Relaxed crystal structures

Ti5C4O (R-3m), relaxed in r2SCAN:
{"group": "R-3m", "cell": {"a": 3.058, "c": 37.432}, "sites": [["Ti", "3a", 0, 0, 0], ["Ti", "6c", 0, 0, 0.2031], ["Ti", "6c", 0, 0, 0.3988], ["C", "6c", 0, 0, 0.1011], ["C", "6c", 0, 0, 0.2999], ["O", "3b", 0, 0, 0.5]]}

Ti3WC4 (R-3m), relaxed in PBEsol:
{"group": "R-3m", "cell": {"a": 3.038, "c": 29.901}, "sites": [["Ti", "3a", 0, 0, 0], ["Ti", "6c", 0, 0, 0.2506], ["W", "3b", 0, 0, 0.5], ["C", "6c", 0, 0, 0.1247], ["C", "6c", 0, 0, 0.375]]}
